Relaxed surfaces of PbB2O4 (P21/c)

Miller indices refer to the conventional cell with roughly a = 5.5 Å, b = 11.5 Å, c = 4.9 Å, beta = 107.1°. A slab's termination, or an adsorbate's site, needn't be the most stable one. Unless it was free, the lattice is the bulk crystal's, which may come from another functional.

A (010) slab (8 B, 16 O and 4 Pb atoms), relaxed in r2SCAN:
28
Lattice="4.909 0 0 -1.6127 5.2428 0 0 0 25.6954" pbc="T T F"
O 3.906 1.392 7.325
Pb 1.126 0.794 7.976
B 3.693 2.308 8.266
O 2.494 2.984 8.408
O -0.214 2.507 9.236
B 2.332 3.699 9.697
O 1.106 4.501 9.754
O -1.333 4.535 9.904
B -0.107 3.736 10.113
O 2.249 2.67 10.754
O 0.031 3.244 11.507
Pb 3.769 1.01 11.628
B 1.376 2.824 11.88
O 1.399 1.558 12.685
O 1.897 3.685 13.01
B 1.92 2.419 13.816
Pb -0.472 4.233 14.067
O 3.265 1.999 14.189
O 1.047 2.573 14.941
B 3.403 1.506 15.583
O 4.63 0.708 15.791
O 2.19 0.742 15.942
B 0.964 1.544 15.998
O 3.511 2.735 16.46
O 0.802 2.258 17.288
B -0.397 2.935 17.429
Pb 2.17 4.449 17.72
O -0.61 3.851 18.37

A (111) slab (32 B, 64 O and 16 Pb atoms), relaxed in r2SCAN:
112
Lattice="8.3678 0 0 3.826 11.9401 0 0 0 25.5032" pbc="T T F"
O 8.409 4.853 7.353
O 10.5 10.958 7.379
O 2.195 3.602 7.584
O 3.016 8.598 7.599
O 4.12 2.165 7.76
B 2.832 2.471 8.014
Pb 6.229 3.542 7.992
B 9.206 3.837 8.035
O 8.444 2.607 8.138
O 7.115 8.061 8.14
Pb 5.009 9.748 8.066
B 10.557 9.661 8.065
O 0.285 0.181 8.224
B 8.481 8.109 8.248
Pb 3.105 6.408 8.379
O 9.155 9.279 8.361
O 9.158 6.928 8.456
B 11.159 11.628 8.483
Pb 8.197 11.911 8.471
B 8.431 5.629 8.575
B 0.638 1.446 8.831
O 2.114 1.581 8.861
O 6.496 0.709 9.119
O 7.1 5.887 9.171
B 6.637 7.277 9.304
O 11.271 10.29 9.329
O 9.255 4.688 9.368
O 5.179 7.429 9.441
O 6.487 2.853 10.234
O 8.475 1.435 10.258
B 7.015 1.462 10.317
O 4.424 4.166 10.252
O 6.374 10.251 10.347
O 7.274 7.891 10.517
B 5.205 3.085 10.903
O 3.246 7.193 10.927
B 4.725 7.336 10.869
O 4.448 1.872 11.031
Pb 9.651 8.958 11.049
O 8.443 11.423 10.957
Pb 2.195 2.985 11.06
B 6.53 8.967 11.131
B 7.169 10.921 11.413
B 4.581 4.923 11.538
Pb 7.602 5.171 11.511
O 5.325 6.154 11.509
O 6.53 0.852 11.58
O 5.212 8.534 11.561
Pb 4.187 11.178 11.57
B 5.072 0.705 11.672
O 6.401 11.921 12.114
O 5.398 3.856 12.201
O 3.276 5.129 12.17
B 2.791 6.512 12.218
O 7.364 9.616 12.209
O 9.705 6.612 12.391
O 4.636 0.575 13.112
B 3.182 0.675 13.286
O 2.697 2.057 13.333
O 8.944 3.33 13.302
O 10.803 9.51 13.294
O 3.399 7.205 13.389
B 9.27 6.481 13.831
O 7.811 6.335 13.924
Pb 5.612 7.949 13.933
O 4.588 10.593 13.942
O 0.649 1.032 13.994
Pb 6.739 2.015 13.993
B 1.393 2.264 13.966
B 2.631 8.206 14.09
Pb 3.778 4.201 14.443
B 3.269 10.159 14.372
O 9.893 5.314 14.472
O 9.724 7.704 14.546
Pb 8.516 10.169 14.454
B 9.136 4.101 14.601
B 5.074 11.79 14.635
O 6.554 11.934 14.577
O 10.893 11.236 14.987
B 7.326 5.725 15.186
O 5.866 5.752 15.245
O 3.425 8.875 15.156
O 1.55 3.02 15.251
O 7.854 4.334 15.269
O 5.087 2.498 16.135
O 4.621 11.697 16.063
O 6.897 8.837 16.174
B 11.53 11.85 16.199
O 7.241 1.3 16.333
O 7.845 6.477 16.384
O 3.86 5.606 16.643
B 5.335 5.741 16.672
B 5.91 1.557 16.929
O 5.183 0.258 17.048
Pb 9.97 7.216 17.032
B 7.008 7.498 17.02
Pb 2.869 0.778 17.124
O 9.012 9.848 17.142
O 5.688 7.005 17.279
B 9.686 11.017 17.256
O 5.897 4.579 17.365
Pb 4.791 9.379 17.437
B 7.61 9.465 17.439
O 11.052 11.066 17.363
B 5.135 3.349 17.468
Pb 8.113 3.644 17.512
B 3.141 4.715 17.489
O 1.854 5.021 17.743
O 3.779 3.584 17.919
O 6.783 10.528 17.905
O 5.932 2.333 18.15
O 7.668 8.168 18.124

A (101) slab (32 B, 64 O and 16 Pb atoms), relaxed in r2SCAN:
112
Lattice="8.3678 0 0 0 11.5372 0 0 0 27.1631" pbc="T T F"
O 6.779 11.494 7.297
O 0.362 1.287 7.87
B 7.365 0.884 8.226
Pb 4.355 1.262 8.25
O 7.526 9.256 8.154
Pb 1.163 10.413 8.258
B 6.753 10.443 8.307
O 2.257 2.619 8.446
O 6.549 2.032 8.562
B 0.955 2.313 8.56
O 4.49 5.645 8.71
O 5.318 10.222 8.666
O 3.289 8.979 8.762
B 4.657 9.046 8.82
O 6.623 4.4 9.12
O 5.328 7.918 9.23
Pb 7.613 7.331 9.445
O 7.472 11.354 9.378
O 0.17 3 9.507
B 7.051 3.088 9.485
Pb 2.366 4.647 9.62
B 5.349 4.806 9.567
B 4.596 6.705 9.696
O 4.534 3.672 10.036
B 2.831 8.486 10.081
O 1.37 8.664 10.179
O 2.552 0.012 10.333
O 3.31 7.121 10.274
O 4.6 1.334 10.593
O 5.47 5.977 10.646
O 6.554 2.766 10.899
B 5.097 2.703 10.993
O 3.473 9.336 11.126
B 3.33 0.937 11.202
Pb 0.338 1.184 11.437
Pb 5.813 10.56 11.44
B 2.728 10.535 11.454
O 2.562 2.073 11.614
B 0.913 8.904 11.595
O 7.8 8.803 11.677
O 0.568 5.626 11.787
O 1.424 10.214 12.013
O 2.671 4.413 12.107
O 3.557 11.441 12.293
O 4.624 2.965 12.381
B 3.166 3.086 12.508
O 1.491 7.859 12.462
Pb 6.75 4.665 12.64
B 1.379 4.753 12.663
Pb 3.79 7.049 12.671
B 0.724 6.702 12.81
O 0.63 3.585 13.085
B 7.343 8.453 13.079
O 5.882 8.62 13.222
O 7.783 7.073 13.34
O 7.067 0.059 13.41
O 0.82 1.305 13.823
O 1.536 5.828 13.753
O 2.721 2.851 13.941
B 1.26 2.684 14.084
O 7.972 9.354 14.078
B 7.879 0.933 14.353
Pb 4.812 1.28 14.492
Pb 1.852 10.433 14.523
B 7.223 10.521 14.5
O 7.111 2.091 14.702
B 5.436 8.854 14.655
O 3.978 8.734 14.782
O 5.046 5.672 14.87
O 5.931 10.181 15.056
O 7.178 4.445 15.15
O 8.034 11.395 15.376
O 0.802 3.035 15.486
O 6.04 7.842 15.549
B 7.69 3.136 15.568
Pb 2.789 4.792 15.723
B 5.875 4.766 15.709
Pb 8.264 6.953 15.726
O 5.129 3.568 16.037
B 5.272 6.706 15.961
B 3.505 8.471 16.17
O 2.048 8.535 16.264
O 3.132 0.209 16.517
O 4.002 7.102 16.57
O 6.05 5.781 16.83
O 5.292 1.352 16.889
O 7.232 2.896 16.984
B 5.772 2.717 17.082
O 4.068 9.44 17.127
B 4.007 0.937 17.467
Pb 6.236 10.415 17.543
B 3.253 10.575 17.596
Pb 0.99 1.562 17.718
O 0.065 8.768 17.656
B 1.551 8.857 17.678
O 1.13 5.586 17.785
O 3.274 2.149 17.933
O 1.98 10.169 18.043
B 3.946 3.278 18.343
O 5.314 3.21 18.401
O 3.284 4.454 18.497
O 4.112 11.413 18.453
O 2.053 7.8 18.601
B 7.648 8.082 18.603
O 6.345 8.388 18.717
Pb 7.439 4.645 18.905
B 1.849 4.675 18.856
B 1.237 6.653 18.937
Pb 4.247 7.03 18.913
O 1.076 3.487 19.009
O 8.241 7.055 19.293
O 1.823 5.725 19.866

A (100) slab (16 B, 32 O and 8 Pb atoms), relaxed in r2SCAN:
56
Lattice="4.909 0 0 0 11.5372 0 0 0 23.5681" pbc="T T F"
O 2.23 2.76 7.329
O 4.684 3.009 7.329
Pb 3.792 6.46 7.578
Pb 1.338 10.845 7.578
B 0.992 2.724 8.026
B 3.446 3.045 8.026
O 1.314 5.803 8.11
O 3.768 11.503 8.11
O 0.809 1.266 8.672
O 3.264 4.503 8.672
B 4.333 0.996 9.07
B 1.879 4.772 9.07
O 2.184 7.829 9.056
O 4.638 9.477 9.056
O 3.582 2.184 9.291
O 1.127 3.584 9.291
B 1.304 6.72 9.271
B 3.759 10.586 9.271
O 4.84 7.117 9.568
O 2.386 10.189 9.568
B 4.718 8.481 10.141
B 2.264 8.825 10.141
O 4.247 0.091 10.263
O 1.793 5.677 10.263
Pb 2.002 1.264 10.88
Pb 4.457 4.505 10.88
O 3.496 8.602 10.964
O 1.041 8.704 10.964
O 0.642 2.833 12.604
O 3.097 2.935 12.604
Pb 2.136 7.032 12.688
Pb 4.59 10.273 12.688
O 4.8 5.86 13.305
O 2.345 11.446 13.305
B 4.329 2.712 13.427
B 1.874 3.057 13.427
O 4.207 1.348 14
O 1.753 4.42 14
B 2.834 0.951 14.297
B 0.379 4.817 14.297
O 0.557 7.953 14.277
O 3.011 9.353 14.277
O 1.954 2.06 14.512
O 4.409 3.708 14.512
B 4.714 6.765 14.498
B 2.259 10.541 14.498
O 3.329 7.034 14.896
O 0.874 10.272 14.896
O 2.825 0.034 15.458
O 0.37 5.734 15.458
B 3.146 8.492 15.542
B 0.692 8.813 15.542
Pb 0.346 0.692 15.991
Pb 2.8 5.077 15.991
O 1.908 8.528 16.239
O 4.363 8.778 16.239
